Relaxed surfaces of Pt2Se2GeAs (P21)

Miller indices refer to the conventional cell with roughly a = 6.1 Å, b = 6.1 Å, c = 6.1 Å, beta = 90.2°. A slab's termination, or an adsorbate's site, needn't be the most stable one. Unless it was free, the lattice is the bulk crystal's, which may come from another functional.

A (001) slab with H added as an adsorbate (4 As, 4 Ge, 1 H, 8 Pt and 8 Se atoms), relaxed in r2SCAN with the first 16 atoms held:
25
Lattice="6.0768 0 0 0 6.0877 0 0 0 24.873" pbc="T T F"
Se 3.887 0.709 5.92
Se 0.834 2.261 5.887
Pt 0.093 6.06 6.748
Pt 3.112 3.008 6.757
Ge 5.439 3.728 7.237
As 2.384 5.349 7.233
As 5.28 0.734 8.917
Ge 2.203 2.309 8.947
Pt 2.971 0.046 9.581
Pt 5.997 2.995 9.597
Se 3.655 3.741 10.328
Se 0.607 5.39 10.376
Se 3.645 0.698 11.997
Se 0.616 2.346 12.045
Pt 2.958 3.093 12.776
Pt 6.01 6.042 12.792
Ge 5.237 3.777 13.428
As 2.254 5.355 13.447
As 5.377 0.747 15.115
Ge 2.331 2.398 15.139
Pt 0 3.083 15.63
Pt 3.049 0.071 15.683
Se 3.795 3.806 16.506
Se 0.745 5.386 16.486
H 3.394 0.639 17.12

A (001) slab with S added as an adsorbate (4 As, 4 Ge, 8 Pt, 1 S and 8 Se atoms), relaxed in r2SCAN with the first 16 atoms held:
25
Lattice="6.0768 0 0 0 6.0877 0 0 0 24.873" pbc="T T F"
Se 3.887 0.709 5.92
Se 0.834 2.261 5.887
Pt 0.093 6.06 6.748
Pt 3.112 3.008 6.757
Ge 5.439 3.728 7.237
As 2.384 5.349 7.233
As 5.28 0.734 8.917
Ge 2.203 2.309 8.947
Pt 2.971 0.046 9.581
Pt 5.997 2.995 9.597
Se 3.655 3.741 10.328
Se 0.607 5.39 10.376
Se 3.645 0.698 11.997
Se 0.616 2.346 12.045
Pt 2.958 3.093 12.776
Pt 6.01 6.042 12.792
Ge 5.246 3.762 13.465
As 2.241 5.357 13.458
As 5.294 0.64 15.092
Ge 2.216 2.441 15.053
Pt 2.897 0.097 15.639
Pt 5.988 2.963 15.682
Se 0.626 5.257 16.495
Se 3.757 3.236 16.884
S 3.278 1.184 17.695

A (001) slab with S added as an adsorbate (4 As, 4 Ge, 8 Pt, 1 S and 8 Se atoms), relaxed in r2SCAN with the first 16 atoms held:
25
Lattice="6.0768 0 0 0 6.0877 0 0 0 24.873" pbc="T T F"
Se 3.887 0.709 5.92
Se 0.834 2.261 5.887
Pt 0.093 6.06 6.748
Pt 3.112 3.008 6.757
Ge 5.439 3.728 7.237
As 2.384 5.349 7.233
As 5.28 0.734 8.917
Ge 2.203 2.309 8.947
Pt 2.971 0.046 9.581
Pt 5.997 2.995 9.597
Se 3.655 3.741 10.328
Se 0.607 5.39 10.376
Se 3.645 0.698 11.997
Se 0.616 2.346 12.045
Pt 2.958 3.093 12.776
Pt 6.01 6.042 12.792
Ge 5.241 3.803 13.431
As 2.208 5.36 13.453
Ge 2.301 2.404 15.103
As 5.328 0.797 15.349
Pt 2.99 0.042 15.596
Pt 6.057 3.135 15.633
Se 3.733 3.835 16.498
Se 0.778 5.35 16.523
S 4.195 0.944 17.455

A (001) slab (4 As, 4 Ge, 8 Pt and 8 Se atoms), relaxed in r2SCAN with the first 16 atoms held:
24
Lattice="6.0768 0 0 0 6.0877 0 0 0 24.873" pbc="T T F"
Se 3.887 0.709 5.92
Se 0.834 2.261 5.887
Pt 0.093 6.06 6.748
Pt 3.112 3.008 6.757
Ge 5.439 3.728 7.237
As 2.384 5.349 7.233
As 5.28 0.734 8.917
Ge 2.203 2.309 8.947
Pt 2.971 0.046 9.581
Pt 5.997 2.995 9.597
Se 3.655 3.741 10.328
Se 0.607 5.39 10.376
Se 3.645 0.698 11.997
Se 0.616 2.346 12.045
Pt 2.958 3.093 12.776
Pt 6.01 6.042 12.792
Ge 5.242 3.779 13.427
As 2.241 5.354 13.458
As 5.418 0.737 15.141
Ge 2.395 2.358 15.134
Pt 3.126 0.027 15.627
Pt 0.069 3.079 15.619
Se 3.866 3.825 16.487
Se 0.844 5.378 16.455

A (001) slab (4 As, 4 Ge, 8 Pt and 8 Se atoms), relaxed in HSE06+D4 with the first 16 atoms held:
24
Lattice="6.0768 0 0 0 6.0877 0 0 0 24.873" pbc="T T F"
Se 3.887 0.709 5.92
Se 0.834 2.261 5.887
Pt 0.093 6.06 6.748
Pt 3.112 3.008 6.757
Ge 5.439 3.728 7.237
As 2.384 5.349 7.233
As 5.28 0.734 8.917
Ge 2.203 2.309 8.947
Pt 2.971 0.046 9.581
Pt 5.997 2.995 9.597
Se 3.655 3.741 10.328
Se 0.607 5.39 10.376
Se 3.645 0.698 11.997
Se 0.616 2.346 12.045
Pt 2.958 3.093 12.776
Pt 6.01 6.042 12.792
Ge 5.231 3.788 13.399
As 2.244 5.353 13.437
As 5.459 0.749 15.097
Ge 2.436 2.356 15.103
Pt 3.179 0.042 15.58
Pt 0.117 3.092 15.561
Se 3.933 3.863 16.374
Se 0.894 5.382 16.367

A (001) slab with H added as an adsorbate (4 As, 4 Ge, 1 H, 8 Pt and 8 Se atoms), relaxed in HSE06+D4 with the first 16 atoms held:
25
Lattice="6.0768 0 0 0 6.0877 0 0 0 24.873" pbc="T T F"
Se 3.887 0.709 5.92
Se 0.834 2.261 5.887
Pt 0.093 6.06 6.748
Pt 3.112 3.008 6.757
Ge 5.439 3.728 7.237
As 2.384 5.349 7.233
As 5.28 0.734 8.917
Ge 2.203 2.309 8.947
Pt 2.971 0.046 9.581
Pt 5.997 2.995 9.597
Se 3.655 3.741 10.328
Se 0.607 5.39 10.376
Se 3.645 0.698 11.997
Se 0.616 2.346 12.045
Pt 2.958 3.093 12.776
Pt 6.01 6.042 12.792
Ge 5.23 3.781 13.407
As 2.255 5.353 13.417
As 5.401 0.747 15.075
Ge 2.352 2.387 15.106
Pt 3.076 0.064 15.625
Pt 0.03 3.079 15.585
Se 3.835 3.821 16.417
Se 0.781 5.372 16.401
H 3.425 0.642 17.055

A (001) slab with S added as an adsorbate (4 As, 4 Ge, 8 Pt, 1 S and 8 Se atoms), relaxed in HSE06+D4 with the first 16 atoms held:
25
Lattice="6.0768 0 0 0 6.0877 0 0 0 24.873" pbc="T T F"
Se 3.887 0.709 5.92
Se 0.834 2.261 5.887
Pt 0.093 6.06 6.748
Pt 3.112 3.008 6.757
Ge 5.439 3.728 7.237
As 2.384 5.349 7.233
As 5.28 0.734 8.917
Ge 2.203 2.309 8.947
Pt 2.971 0.046 9.581
Pt 5.997 2.995 9.597
Se 3.655 3.741 10.328
Se 0.607 5.39 10.376
Se 3.645 0.698 11.997
Se 0.616 2.346 12.045
Pt 2.958 3.093 12.776
Pt 6.01 6.042 12.792
Ge 5.233 3.811 13.399
As 2.208 5.358 13.418
Ge 2.33 2.393 15.073
As 5.364 0.802 15.301
Pt 3.033 0.045 15.531
Pt 0.019 3.138 15.576
Se 3.789 3.862 16.375
Se 0.823 5.352 16.434
S 4.252 0.957 17.365
